Relaxed structures from a DFT study of the reaction O-H* + O-Ru(C5H5)* → (O)2Ru* + CpH (later ligand exchange; following O-H* + RuCp2 → O-Ru(C5H5)* + CpH; the grafted Ru is bonded to one O and one OH of the surface) on amorphous SiO2 with 4.1 OH per nm²

They can include metastable forms and reference structures, such as a clean host or a free molecule. Learned potentials proposed many of the starting structures, and made any amorphous part.

A slab (C5H16O60RuSi29), relaxed in r2SCAN+rVV10 with the first 34 atoms held:
111
Lattice="12.0481 0 0 -0.1842 12.0409 0 0 0 25" pbc="T T F"
H 6.495 8.504 6
H 1.397 2.37 6.221
H 5.891 4.253 6.189
H 11.44 11.547 6.235
O 0.269 11.591 6.618
O 0.771 2.226 6.933
O 8.161 3.645 7.092
H 10.633 4.226 7.212
Si 6.606 3.958 7.436
Si 6.571 8.685 7.449
Si 0.771 0.764 7.654
O 7.192 10.182 7.744
H 2.94 4.14 7.884
Si 9.444 3.98 8.027
O 5.941 2.668 8.148
O 7.549 7.546 8.092
O 5.076 8.57 8.086
O 2.237 0.405 8.21
O 6.488 5.182 8.481
O 9.145 0.083 8.704
O 11.695 0.874 8.784
O 9.067 5.368 8.81
O 3.884 10.753 8.875
O 9.703 2.679 8.951
Si 7.654 6.183 8.968
Si 7.948 10.878 9.001
Si 3.326 0.06 9.347
Si 10.2 1.178 9.301
Si 4.285 9.267 9.312
O 8.806 9.659 9.647
O 2.968 8.441 9.835
O 6.863 11.426 10.101
O 5.329 9.28 10.562
O 2.308 11.819 10.685
Si 3.02 4.295 9.33
O 3.022 5.892 9.458
O 4.468 1.165 9.659
Si 5.366 2.512 9.663
O 4.388 3.747 9.992
O 1.814 3.593 10.157
O 7.339 6.406 10.547
Si 2.845 7.02 10.569
O 6.545 2.618 10.778
O 10.372 1.1 10.9
Si 9.188 9.479 11.221
O 1.398 6.778 11.263
O 10.67 10.011 11.517
O 11.744 3.281 11.56
O 4.123 7.032 11.584
O 9.058 3.194 11.743
Si 1.31 3.314 11.673
O 9.006 7.963 11.722
Si 7.109 11.502 11.706
Si 10.461 2.37 11.91
Si 4.96 8.403 11.909
O 8.002 0.865 11.998
Si 7.631 2.433 11.969
Si 7.664 7.083 11.975
Si 2.01 0.283 12.14
O 8.155 10.351 12.104
O 1.964 1.919 12.223
O 0.333 11.791 12.372
O 6.402 7.987 12.48
O 1.708 4.578 12.644
Si 1.173 6.123 12.736
O 5.862 11.391 12.733
Si 11.421 10.589 12.824
O 3.987 9.267 12.858
O 7.942 6.091 13.22
O 11.715 6.135 13.349
O 2.762 11.625 13.268
O 10.703 1.846 13.41
O 0.218 9.33 13.386
O 7.125 2.767 13.458
H 4.698 5.175 13.55
O 1.962 7.186 13.693
O 10.375 11.25 13.893
Si 3.374 10.283 13.96
Si 1.166 8.453 14.372
Si 5.93 11.381 14.387
Si 10.275 0.714 14.48
H 4.195 2.684 14.494
C 4.486 4.919 14.579
O 8.707 0.945 14.785
Si 8.178 6.571 14.773
H 8.037 10.76 14.767
Si 7.381 1.931 14.865
Si 11.257 6.509 14.889
O 9.735 6.993 14.895
O 2.294 9.489 14.882
O 7.145 10.419 14.897
O 4.572 10.719 14.935
O 6.176 0.839 14.951
H 7.22 8.659 15.041
C 4.216 3.592 15.079
O 7.196 7.717 15.283
O 0.166 7.73 15.429
H 4.629 6.894 15.633
C 4.427 5.835 15.678
O 11.168 0.826 15.824
H 8.345 4.479 15.823
O 7.865 5.339 15.805
O 11.351 5.206 15.85
Ru 5.948 4.366 15.958
O 7.465 2.94 16.072
H 0.169 4.851 16.059
H 10.908 1.48 16.475
C 4.029 3.685 16.49
C 4.183 5.073 16.858
H 3.843 2.863 17.164
H 4.147 5.466 17.863

A slab (C5H16O60RuSi29), relaxed in r2SCAN+rVV10 with the first 34 atoms held:
111
Lattice="12.0481 0 0 -0.1842 12.0409 0 0 0 25" pbc="T T F"
H 6.495 8.504 6
H 1.397 2.37 6.221
H 5.891 4.253 6.189
H 11.44 11.547 6.235
O 0.269 11.591 6.618
O 0.771 2.226 6.933
O 8.161 3.645 7.092
H 10.633 4.226 7.212
Si 6.606 3.958 7.436
Si 6.571 8.685 7.449
Si 0.771 0.764 7.654
O 7.192 10.182 7.744
H 2.94 4.14 7.884
Si 9.444 3.98 8.027
O 5.941 2.668 8.148
O 7.549 7.546 8.092
O 5.076 8.57 8.086
O 2.237 0.405 8.21
O 6.488 5.182 8.481
O 9.145 0.083 8.704
O 11.695 0.874 8.784
O 9.067 5.368 8.81
O 3.884 10.753 8.875
O 9.703 2.679 8.951
Si 7.654 6.183 8.968
Si 7.948 10.878 9.001
Si 3.326 0.06 9.347
Si 10.2 1.178 9.301
Si 4.285 9.267 9.312
O 8.806 9.659 9.647
O 2.968 8.441 9.835
O 6.863 11.426 10.101
O 5.329 9.28 10.562
O 2.308 11.819 10.685
Si 3.005 4.289 9.33
O 2.98 5.883 9.468
O 4.472 1.168 9.664
Si 5.364 2.521 9.674
O 4.384 3.756 9.99
O 1.81 3.551 10.144
O 7.32 6.437 10.529
Si 2.837 7.021 10.577
O 6.507 2.639 10.849
O 10.325 1.071 10.902
Si 9.209 9.47 11.209
O 1.401 6.797 11.292
O 11.73 3.23 11.537
O 10.703 9.984 11.468
O 4.141 7.017 11.56
Si 1.296 3.287 11.662
O 9.006 7.967 11.719
Si 7.105 11.476 11.704
O 9.045 3.166 11.774
Si 10.449 2.335 11.916
Si 4.961 8.392 11.902
Si 7.614 2.436 12.023
Si 7.662 7.084 11.969
Si 2.019 0.27 12.147
O 7.929 0.858 12.066
O 8.207 10.378 12.101
O 1.965 1.903 12.23
O 0.338 11.777 12.362
O 6.408 8.005 12.483
O 1.67 4.56 12.613
Si 1.15 6.103 12.749
O 5.862 11.28 12.721
O 3.954 9.231 12.845
Si 11.465 10.532 12.779
H 4.453 4.548 12.854
O 7.936 6.034 13.136
O 11.686 6.133 13.332
O 0.285 9.283 13.301
O 2.764 11.6 13.278
O 10.708 1.789 13.404
O 7.222 2.731 13.588
O 1.956 7.128 13.734
C 4.376 4.602 13.931
O 10.414 11.152 13.875
Si 3.354 10.239 13.961
H 4.976 6.724 14.358
Si 1.155 8.409 14.366
H 8.03 10.393 14.437
Si 5.957 11.214 14.369
Si 10.376 0.626 14.464
H 3.765 2.517 14.512
C 4.665 5.759 14.72
O 8.814 0.821 14.843
C 4.023 3.524 14.806
Si 8.148 6.325 14.759
O 7.167 10.235 14.838
Si 7.471 1.724 14.885
Si 11.205 6.493 14.878
O 9.67 6.929 14.867
O 2.268 9.461 14.889
O 4.573 10.635 14.934
O 6.264 0.669 14.951
H 7.216 8.39 15.126
Ru 5.996 4.217 15.201
O 7.14 7.449 15.334
O 0.088 7.754 15.39
O 7.965 4.95 15.527
O 11.346 0.888 15.728
O 11.497 5.237 15.852
H 7.985 3.517 16.133
C 4.138 4.009 16.144
H 10.75 4.682 16.09
C 4.535 5.392 16.103
O 7.416 2.683 16.187
H 11.412 0.228 16.419
H 4.002 3.42 17.039
H 4.703 6.038 16.951

A slab (C5H16O60RuSi29), relaxed in r2SCAN+rVV10 with the first 34 atoms held:
111
Lattice="12.0481 0 0 -0.1842 12.0409 0 0 0 25" pbc="T T F"
H 6.495 8.504 6
H 1.397 2.37 6.221
H 5.891 4.253 6.189
H 11.44 11.547 6.235
O 0.269 11.591 6.618
O 0.771 2.226 6.933
O 8.161 3.645 7.092
H 10.633 4.226 7.212
Si 6.606 3.958 7.436
Si 6.571 8.685 7.449
Si 0.771 0.764 7.654
O 7.192 10.182 7.744
H 2.94 4.14 7.884
Si 9.444 3.98 8.027
O 5.941 2.668 8.148
O 7.549 7.546 8.092
O 5.076 8.57 8.086
O 2.237 0.405 8.21
O 6.488 5.182 8.481
O 9.145 0.083 8.704
O 11.695 0.874 8.784
O 9.067 5.368 8.81
O 3.884 10.753 8.875
O 9.703 2.679 8.951
Si 7.654 6.183 8.968
Si 7.948 10.878 9.001
Si 3.326 0.06 9.347
Si 10.2 1.178 9.301
Si 4.285 9.267 9.312
O 8.806 9.659 9.647
O 2.968 8.441 9.835
O 6.863 11.426 10.101
O 5.329 9.28 10.562
O 2.308 11.819 10.685
Si 3.019 4.295 9.331
O 3.007 5.89 9.467
O 4.469 1.167 9.662
Si 5.365 2.516 9.665
O 4.393 3.754 9.991
O 1.823 3.572 10.152
O 7.332 6.418 10.54
Si 2.841 7.022 10.578
O 6.537 2.624 10.797
O 10.367 1.095 10.9
Si 9.191 9.468 11.217
O 1.4 6.785 11.284
O 11.752 3.274 11.547
O 10.677 10 11.495
O 4.128 7.031 11.581
O 9.067 3.189 11.745
Si 1.318 3.308 11.672
O 9.005 7.959 11.722
Si 7.112 11.497 11.702
Si 10.473 2.367 11.905
Si 4.964 8.399 11.909
O 7.998 0.862 12.004
Si 7.643 2.433 11.966
Si 7.663 7.074 11.981
Si 2.011 0.279 12.142
O 8.167 10.356 12.106
O 1.969 1.912 12.227
O 0.33 11.791 12.365
O 6.408 7.999 12.48
O 1.716 4.573 12.633
O 5.867 11.386 12.733
Si 1.172 6.111 12.753
Si 11.437 10.566 12.799
O 3.99 9.261 12.864
H 4.761 4.62 13.209
O 7.923 6.057 13.19
O 0.253 9.321 13.347
O 2.757 11.612 13.273
O 10.723 1.833 13.401
O 11.712 6.123 13.351
O 7.174 2.744 13.486
O 1.963 7.169 13.714
O 10.379 11.208 13.878
Si 3.366 10.268 13.966
C 4.531 4.688 14.263
Si 1.157 8.435 14.371
Si 5.942 11.33 14.383
Si 10.335 0.688 14.458
H 8.036 10.564 14.499
H 4.889 6.862 14.725
O 8.765 0.911 14.793
Si 7.43 1.841 14.826
H 4.008 2.569 14.809
Si 8.145 6.445 14.79
Si 11.209 6.508 14.877
O 9.688 6.999 14.864
O 2.283 9.479 14.889
O 7.164 10.367 14.86
O 4.57 10.71 14.939
O 6.221 0.787 14.978
C 4.125 3.599 15.111
C 4.592 5.881 15.059
H 7.237 8.551 15.054
O 7.167 7.619 15.302
O 0.113 7.751 15.402
O 7.921 5.154 15.699
O 11.268 0.93 15.754
Ru 5.96 4.446 15.757
O 11.423 5.206 15.814
H 8.075 3.645 15.998
O 7.472 2.835 16.111
H 11.319 0.253 16.429
C 3.976 4.108 16.43
H 10.693 4.953 16.383
C 4.277 5.516 16.402
H 3.721 3.532 17.307
H 4.286 6.179 17.254

A slab (C5H16O60RuSi29), relaxed in r2SCAN+rVV10 with the first 34 atoms held:
111
Lattice="12.0481 0 0 -0.1842 12.0409 0 0 0 25" pbc="T T F"
H 6.495 8.504 6
H 1.397 2.37 6.221
H 5.891 4.253 6.189
H 11.44 11.547 6.236
O 0.269 11.59 6.618
O 0.771 2.226 6.933
O 8.161 3.645 7.092
H 10.634 4.226 7.212
Si 6.606 3.958 7.436
Si 6.571 8.685 7.449
Si 0.771 0.764 7.654
O 7.192 10.182 7.744
H 2.94 4.14 7.884
Si 9.444 3.98 8.027
O 5.941 2.668 8.148
O 7.549 7.546 8.092
O 5.076 8.57 8.086
O 2.237 0.405 8.21
O 6.488 5.182 8.481
O 9.145 0.083 8.704
O 11.695 0.874 8.784
O 9.067 5.368 8.81
O 3.884 10.753 8.875
O 9.703 2.679 8.951
Si 7.654 6.183 8.968
Si 7.948 10.878 9
Si 3.326 0.06 9.346
Si 10.2 1.178 9.301
Si 4.285 9.267 9.312
O 8.806 9.659 9.647
O 2.968 8.441 9.835
O 6.863 11.426 10.101
O 5.329 9.28 10.562
O 2.308 11.819 10.685
Si 3.019 4.295 9.33
O 3.021 5.892 9.461
O 4.469 1.165 9.66
Si 5.366 2.513 9.664
O 4.387 3.746 9.992
O 1.812 3.595 10.158
O 7.338 6.407 10.546
Si 2.846 7.02 10.571
O 6.543 2.621 10.781
O 10.373 1.1 10.9
Si 9.189 9.479 11.221
O 1.399 6.78 11.268
O 10.672 10.007 11.513
O 11.743 3.279 11.563
O 4.124 7.033 11.587
O 9.059 3.193 11.745
Si 1.309 3.314 11.674
O 9.005 7.963 11.723
Si 7.11 11.503 11.706
Si 10.46 2.368 11.912
Si 4.96 8.405 11.91
O 8.002 0.866 11.995
Si 7.631 2.434 11.971
Si 7.663 7.083 11.974
Si 2.01 0.284 12.14
O 8.157 10.353 12.104
O 1.965 1.919 12.223
O 0.332 11.792 12.367
O 6.403 7.99 12.48
O 1.707 4.577 12.647
Si 1.173 6.123 12.74
O 5.864 11.391 12.735
Si 11.427 10.584 12.819
O 3.987 9.269 12.859
O 7.939 6.088 13.217
O 11.713 6.138 13.349
O 2.759 11.624 13.269
O 10.703 1.84 13.411
O 0.229 9.327 13.374
O 7.131 2.764 13.463
O 1.964 7.18 13.701
H 4.643 5.465 13.772
O 10.383 11.239 13.892
Si 3.372 10.284 13.961
H 4.229 2.854 14.358
Si 1.168 8.452 14.371
Si 5.929 11.381 14.39
Si 10.277 0.703 14.477
O 8.707 0.925 14.775
C 4.467 5.06 14.758
Si 8.174 6.567 14.769
H 8.031 10.745 14.77
Si 7.39 1.922 14.866
Si 11.248 6.52 14.885
O 9.727 7.01 14.882
O 2.294 9.488 14.884
O 7.137 10.411 14.901
O 4.568 10.723 14.937
O 6.177 0.838 14.955
H 7.196 8.642 15.048
C 4.244 3.667 15.069
O 7.177 7.698 15.287
O 0.159 7.738 15.426
O 11.165 0.818 15.824
H 8.375 4.476 15.804
O 7.884 5.328 15.8
O 11.329 5.22 15.851
Ru 5.978 4.344 16.013
C 4.421 5.805 15.977
O 7.497 2.924 16.077
H 0.144 4.864 16.072
H 4.598 6.865 16.079
H 10.9 1.471 16.475
C 4.085 3.55 16.484
H 3.934 2.634 17.034
C 4.226 4.871 17.042
H 4.211 5.113 18.094

A slab (C5H16O60RuSi29), relaxed in r2SCAN+rVV10 with the first 34 atoms held:
111
Lattice="12.0481 0 0 -0.1842 12.0409 0 0 0 25" pbc="T T F"
H 6.495 8.504 6
H 1.397 2.37 6.221
H 5.891 4.253 6.189
H 11.44 11.547 6.236
O 0.269 11.59 6.618
O 0.771 2.226 6.933
O 8.161 3.645 7.092
H 10.634 4.226 7.212
Si 6.606 3.958 7.436
Si 6.571 8.685 7.449
Si 0.771 0.764 7.654
O 7.192 10.182 7.744
H 2.94 4.14 7.884
Si 9.444 3.98 8.027
O 5.941 2.668 8.148
O 7.549 7.546 8.092
O 5.076 8.57 8.086
O 2.237 0.405 8.21
O 6.488 5.182 8.481
O 9.145 0.083 8.704
O 11.695 0.874 8.784
O 9.067 5.368 8.81
O 3.884 10.753 8.875
O 9.703 2.679 8.951
Si 7.654 6.183 8.968
Si 7.948 10.878 9
Si 3.326 0.06 9.346
Si 10.2 1.178 9.301
Si 4.285 9.267 9.312
O 8.806 9.659 9.647
O 2.968 8.441 9.835
O 6.863 11.426 10.101
O 5.329 9.28 10.562
O 2.308 11.819 10.685
Si 3.019 4.296 9.33
O 3.023 5.892 9.461
O 4.469 1.165 9.66
Si 5.366 2.513 9.664
O 4.386 3.745 9.992
O 1.811 3.596 10.159
O 7.336 6.407 10.545
Si 2.847 7.02 10.571
O 6.543 2.622 10.781
O 10.374 1.1 10.9
Si 9.188 9.478 11.221
O 1.4 6.78 11.268
O 10.672 10.005 11.512
O 11.743 3.279 11.565
O 4.123 7.034 11.588
O 9.06 3.193 11.746
Si 1.309 3.314 11.675
O 9.005 7.962 11.722
Si 7.111 11.503 11.706
Si 10.461 2.366 11.913
Si 4.96 8.406 11.911
O 8.004 0.866 11.991
Si 7.632 2.434 11.97
Si 7.662 7.083 11.973
Si 2.009 0.283 12.139
O 8.157 10.352 12.105
O 1.965 1.919 12.223
O 0.332 11.791 12.364
O 6.403 7.99 12.48
O 1.706 4.577 12.649
Si 1.173 6.123 12.74
O 5.865 11.395 12.738
Si 11.429 10.582 12.817
O 3.988 9.27 12.86
O 7.937 6.087 13.216
O 11.712 6.139 13.346
O 2.757 11.623 13.269
O 10.702 1.837 13.412
O 0.232 9.324 13.371
O 7.132 2.761 13.463
O 1.964 7.178 13.702
H 4.656 5.583 13.847
O 10.388 11.236 13.894
Si 3.371 10.284 13.962
H 4.27 2.938 14.273
Si 1.168 8.45 14.371
Si 5.927 11.383 14.393
Si 10.276 0.699 14.477
O 8.703 0.913 14.768
C 4.482 5.118 14.808
Si 8.172 6.571 14.767
H 8.026 10.746 14.781
Si 7.394 1.919 14.865
Si 11.239 6.526 14.879
O 9.722 7.03 14.873
O 2.294 9.487 14.885
O 7.132 10.409 14.905
O 4.565 10.727 14.938
O 6.176 0.84 14.96
C 4.273 3.706 15.033
H 7.185 8.637 15.052
O 7.166 7.692 15.288
O 0.157 7.737 15.424
O 11.155 0.821 15.829
H 8.4 4.483 15.799
O 11.299 5.223 15.843
O 7.899 5.328 15.799
Ru 5.997 4.338 16.023
H 0.104 4.823 16.028
O 7.517 2.919 16.077
C 4.428 5.785 16.068
H 4.595 6.838 16.236
C 4.11 3.5 16.437
H 10.86 1.449 16.491
H 3.965 2.551 16.929
C 4.238 4.785 17.074
H 4.22 4.962 18.14

A slab (H10O60RuSi29), relaxed in r2SCAN+rVV10 with the first 34 atoms held:
100
Lattice="12.0481 0 0 -0.1842 12.0409 0 0 0 25" pbc="T T F"
H 6.495 8.504 6
H 1.397 2.37 6.221
H 5.891 4.253 6.189
H 11.44 11.547 6.236
O 0.269 11.59 6.618
O 0.771 2.226 6.933
O 8.161 3.645 7.092
H 10.634 4.226 7.212
Si 6.606 3.958 7.436
Si 6.571 8.685 7.449
Si 0.771 0.764 7.654
O 7.192 10.182 7.744
H 2.94 4.14 7.884
Si 9.444 3.98 8.027
O 5.941 2.668 8.148
O 7.549 7.546 8.092
O 5.076 8.57 8.086
O 2.237 0.405 8.21
O 6.488 5.182 8.481
O 9.145 0.083 8.704
O 11.695 0.874 8.784
O 9.067 5.368 8.81
O 3.884 10.753 8.875
O 9.703 2.679 8.951
Si 7.654 6.183 8.968
Si 7.948 10.878 9
Si 3.326 0.06 9.346
Si 10.2 1.178 9.301
Si 4.285 9.267 9.312
O 8.806 9.659 9.647
O 2.968 8.441 9.835
O 6.863 11.426 10.101
O 5.329 9.28 10.562
O 2.308 11.819 10.685
Si 3.007 4.29 9.322
O 3.001 5.887 9.455
O 4.465 1.168 9.658
Si 5.353 2.521 9.661
O 4.375 3.754 9.982
O 1.803 3.557 10.123
O 7.298 6.45 10.523
Si 2.856 7.019 10.564
O 6.507 2.646 10.794
O 10.385 1.129 10.891
O 1.422 6.78 11.284
Si 9.137 9.48 11.252
O 11.739 3.345 11.547
Si 1.308 3.302 11.647
O 4.128 7.037 11.58
O 9.025 3.194 11.673
O 10.582 10.033 11.669
Si 7.068 11.517 11.712
O 8.965 7.956 11.75
O 7.979 0.878 11.947
Si 10.452 2.426 11.874
Si 4.955 8.408 11.921
Si 7.611 2.443 11.959
Si 7.62 7.075 11.973
Si 1.985 0.261 12.132
O 8.088 10.345 12.123
O 1.906 1.892 12.214
O 0.326 11.725 12.342
O 6.379 7.967 12.527
O 1.813 4.543 12.6
Si 1.271 6.076 12.74
O 5.836 11.431 12.759
O 3.983 9.276 12.871
Si 11.432 10.576 12.928
O 7.853 5.938 13.092
O 10.763 1.789 13.314
O 2.709 11.604 13.279
O 11.83 6.013 13.364
O 0.19 9.271 13.448
O 7.126 2.754 13.476
O 2.015 7.156 13.718
Si 3.346 10.278 13.975
O 9.704 4.234 14.085
O 10.594 11.318 14.147
Si 8.808 5.542 14.321
Si 10.236 0.797 14.441
Si 1.176 8.393 14.398
Si 5.896 11.372 14.423
O 8.648 0.754 14.561
H 7.929 10.48 14.646
O 9.767 6.813 14.722
Si 7.425 1.835 14.818
Si 11.315 6.386 14.863
O 2.276 9.46 14.902
O 6.158 0.842 14.991
O 7.027 10.353 14.951
O 4.502 10.772 14.961
O 0.185 7.615 15.449
H 7.382 4.538 15.849
O 8.103 5.201 15.803
O 10.705 1.561 15.863
O 11.449 5.088 15.906
H 11.648 1.697 15.994
Ru 9.547 3.584 15.972
O 7.742 2.718 16.1
H 11.835 5.292 16.764

A slab (H10O60RuSi29, net moment 2 μB), relaxed in r2SCAN+rVV10 with the first 34 atoms held:
100
Lattice="12.0481 0 0 -0.1842 12.0409 0 0 0 25" pbc="T T F"
H 6.495 8.504 6
H 1.397 2.37 6.221
H 5.891 4.253 6.189
H 11.44 11.547 6.236
O 0.269 11.59 6.618
O 0.771 2.226 6.933
O 8.161 3.645 7.092
H 10.634 4.226 7.212
Si 6.606 3.958 7.436
Si 6.571 8.685 7.449
Si 0.771 0.764 7.654
O 7.192 10.182 7.744
H 2.94 4.14 7.884
Si 9.444 3.98 8.027
O 5.941 2.668 8.148
O 7.549 7.546 8.092
O 5.076 8.57 8.086
O 2.237 0.405 8.21
O 6.488 5.182 8.481
O 9.145 0.083 8.704
O 11.695 0.874 8.784
O 9.067 5.368 8.81
O 3.884 10.753 8.875
O 9.703 2.679 8.951
Si 7.654 6.183 8.968
Si 7.948 10.878 9
Si 3.326 0.06 9.346
Si 10.2 1.178 9.301
Si 4.285 9.267 9.312
O 8.806 9.659 9.647
O 2.968 8.441 9.835
O 6.863 11.426 10.101
O 5.329 9.28 10.562
O 2.308 11.819 10.685
Si 3.008 4.289 9.332
O 2.99 5.884 9.49
O 4.469 1.166 9.663
Si 5.366 2.518 9.67
O 4.38 3.749 9.986
O 1.805 3.563 10.148
O 7.274 6.485 10.501
Si 2.852 7.028 10.589
O 6.523 2.645 10.81
O 10.39 1.105 10.895
Si 9.177 9.473 11.222
O 1.421 6.794 11.329
O 10.673 9.963 11.512
O 11.74 3.3 11.587
O 4.128 7.053 11.601
O 9.057 3.176 11.745
Si 1.307 3.293 11.668
O 8.989 7.96 11.731
Si 7.107 11.514 11.715
Si 10.465 2.365 11.921
Si 7.635 7.094 11.942
Si 4.972 8.418 11.93
O 8.01 0.876 11.95
Si 7.625 2.436 11.987
Si 2.001 0.264 12.135
O 8.164 10.365 12.113
O 1.932 1.893 12.229
O 0.339 11.729 12.335
O 6.406 7.989 12.522
O 1.767 4.54 12.638
Si 1.235 6.075 12.774
Si 11.472 10.504 12.799
O 5.894 11.438 12.79
O 4.013 9.288 12.893
O 7.91 5.925 12.99
O 0.283 9.232 13.318
O 2.727 11.613 13.282
O 10.776 1.743 13.375
O 11.783 6.029 13.407
O 7.141 2.714 13.508
O 2.005 7.111 13.78
Si 3.375 10.297 13.986
O 10.505 11.138 13.953
O 9.467 4.276 14.282
Si 10.326 0.621 14.438
Si 8.591 5.637 14.416
Si 1.191 8.404 14.377
Si 5.948 11.383 14.457
O 8.745 0.768 14.638
H 7.939 10.378 14.596
O 9.674 6.831 14.795
Si 7.525 1.841 14.863
Si 11.235 6.473 14.881
O 2.286 9.474 14.896
O 7.053 10.323 14.961
O 4.524 10.817 14.971
O 6.266 0.835 15.076
O 0.122 7.709 15.415
O 7.521 5.581 15.634
H 7.149 4.703 15.812
O 11.039 0.948 15.868
O 11.366 5.208 15.991
H 11.9 0.572 16.055
O 7.88 2.81 16.088
Ru 9.644 3.731 16.109
H 0.212 4.956 16.245

A slab (H10O60RuSi29), relaxed in r2SCAN+rVV10 with the first 34 atoms held:
100
Lattice="12.0481 0 0 -0.1842 12.0409 0 0 0 25" pbc="T T F"
H 6.495 8.504 6
H 1.397 2.37 6.221
H 5.891 4.253 6.189
H 11.44 11.547 6.236
O 0.269 11.59 6.618
O 0.771 2.226 6.933
O 8.161 3.645 7.092
H 10.634 4.226 7.212
Si 6.606 3.958 7.436
Si 6.571 8.685 7.449
Si 0.771 0.764 7.654
O 7.192 10.182 7.744
H 2.94 4.14 7.884
Si 9.444 3.98 8.027
O 5.941 2.668 8.148
O 7.549 7.546 8.092
O 5.076 8.57 8.086
O 2.237 0.405 8.21
O 6.488 5.182 8.481
O 9.145 0.083 8.704
O 11.695 0.874 8.784
O 9.067 5.368 8.81
O 3.884 10.753 8.875
O 9.703 2.679 8.951
Si 7.654 6.183 8.968
Si 7.948 10.878 9
Si 3.326 0.06 9.346
Si 10.2 1.178 9.301
Si 4.285 9.267 9.312
O 8.806 9.659 9.647
O 2.968 8.441 9.835
O 6.863 11.426 10.101
O 5.329 9.28 10.562
O 2.308 11.819 10.685
Si 3.002 4.291 9.322
O 3.002 5.888 9.454
O 4.466 1.167 9.658
Si 5.351 2.522 9.661
O 4.37 3.752 9.981
O 1.797 3.562 10.125
O 7.296 6.451 10.522
Si 2.858 7.019 10.563
O 6.5 2.654 10.798
O 10.386 1.133 10.893
Si 9.141 9.478 11.249
O 1.425 6.784 11.285
Si 1.305 3.303 11.649
O 11.736 3.346 11.553
O 4.131 7.038 11.58
O 9.022 3.198 11.671
O 10.591 10.022 11.656
Si 7.072 11.519 11.71
O 8.963 7.956 11.751
O 7.979 0.882 11.932
Si 10.448 2.429 11.879
Si 4.955 8.41 11.922
Si 7.609 2.446 11.957
Si 7.617 7.075 11.971
Si 1.984 0.263 12.132
O 8.097 10.35 12.125
O 1.908 1.893 12.209
O 0.325 11.725 12.336
O 6.381 7.97 12.528
O 1.81 4.545 12.602
Si 1.272 6.078 12.739
O 5.842 11.431 12.76
O 3.985 9.277 12.874
Si 11.441 10.565 12.915
O 7.85 5.934 13.087
O 10.751 1.795 13.324
O 2.709 11.603 13.277
O 11.827 6.033 13.354
O 0.205 9.262 13.432
O 7.133 2.743 13.481
O 2.022 7.149 13.722
Si 3.345 10.28 13.976
O 9.719 4.237 14.066
O 10.592 11.293 14.131
Si 8.815 5.537 14.307
Si 10.241 0.774 14.425
Si 1.183 8.389 14.394
Si 5.898 11.362 14.422
O 8.645 0.715 14.525
H 7.889 10.372 14.521
O 9.763 6.812 14.718
Si 7.443 1.809 14.811
Si 11.314 6.393 14.858
O 2.278 9.458 14.903
O 7.024 10.327 14.935
O 6.171 0.826 15.006
O 4.499 10.775 14.964
O 0.186 7.62 15.446
O 10.776 1.543 15.815
H 7.385 4.521 15.827
O 8.111 5.178 15.788
O 11.432 5.094 15.894
Ru 9.568 3.591 15.955
O 7.788 2.681 16.096
H 10.701 1.064 16.646
H 11.955 5.219 16.69

A slab (H10O60RuSi29, net moment 2 μB), relaxed in r2SCAN+rVV10 with the first 34 atoms held:
100
Lattice="12.0481 0 0 -0.1842 12.0409 0 0 0 25" pbc="T T F"
H 6.495 8.504 6
H 1.397 2.37 6.221
H 5.891 4.253 6.189
H 11.44 11.547 6.236
O 0.269 11.59 6.618
O 0.771 2.226 6.933
O 8.161 3.645 7.092
H 10.634 4.226 7.212
Si 6.606 3.958 7.436
Si 6.571 8.685 7.449
Si 0.771 0.764 7.654
O 7.192 10.182 7.744
H 2.94 4.14 7.884
Si 9.444 3.98 8.027
O 5.941 2.668 8.148
O 7.549 7.546 8.092
O 5.076 8.57 8.086
O 2.237 0.405 8.21
O 6.488 5.182 8.481
O 9.145 0.083 8.704
O 11.695 0.874 8.784
O 9.067 5.368 8.81
O 3.884 10.753 8.875
O 9.703 2.679 8.951
Si 7.654 6.183 8.968
Si 7.948 10.878 9
Si 3.326 0.06 9.346
Si 10.2 1.178 9.301
Si 4.285 9.267 9.312
O 8.806 9.659 9.647
O 2.968 8.441 9.835
O 6.863 11.426 10.101
O 5.329 9.28 10.562
O 2.308 11.819 10.685
Si 3.008 4.29 9.332
O 2.993 5.885 9.489
O 4.47 1.166 9.662
Si 5.365 2.518 9.67
O 4.38 3.749 9.985
O 1.805 3.565 10.147
O 7.275 6.484 10.501
Si 2.854 7.028 10.588
O 6.522 2.645 10.811
O 10.393 1.11 10.896
Si 9.18 9.471 11.22
O 1.422 6.793 11.327
O 10.677 9.957 11.508
O 11.74 3.309 11.582
O 4.129 7.054 11.601
O 9.056 3.18 11.742
Si 1.307 3.293 11.666
O 8.99 7.959 11.732
Si 7.109 11.514 11.713
O 8.015 0.876 11.942
Si 10.466 2.373 11.918
Si 7.635 7.094 11.942
Si 4.971 8.419 11.93
Si 7.626 2.435 11.986
Si 2 0.263 12.136
O 8.166 10.364 12.113
O 1.928 1.892 12.225
O 0.338 11.726 12.334
O 6.406 7.991 12.522
O 1.77 4.539 12.637
Si 1.237 6.073 12.772
Si 11.473 10.5 12.798
O 5.898 11.44 12.789
O 4.015 9.288 12.895
O 7.908 5.928 12.994
O 0.281 9.228 13.32
O 2.73 11.61 13.278
O 10.78 1.759 13.375
O 11.784 6.027 13.404
O 7.144 2.703 13.51
O 2.005 7.109 13.779
O 10.487 11.13 13.938
Si 3.374 10.297 13.988
O 9.466 4.269 14.271
Si 10.335 0.621 14.416
Si 8.593 5.632 14.415
Si 1.193 8.402 14.378
H 7.91 10.312 14.495
Si 5.95 11.376 14.455
O 8.749 0.749 14.62
O 9.678 6.822 14.803
Si 7.535 1.826 14.86
Si 11.239 6.467 14.879
O 2.288 9.469 14.896
O 7.062 10.315 14.947
O 4.526 10.815 14.971
O 6.275 0.823 15.085
O 0.123 7.704 15.415
O 7.527 5.571 15.637
O 11.155 0.983 15.782
H 7.147 4.695 15.808
O 11.375 5.193 15.98
O 7.9 2.79 16.088
Ru 9.654 3.73 16.097
H 0.221 4.881 16.158
H 11.157 0.33 16.484
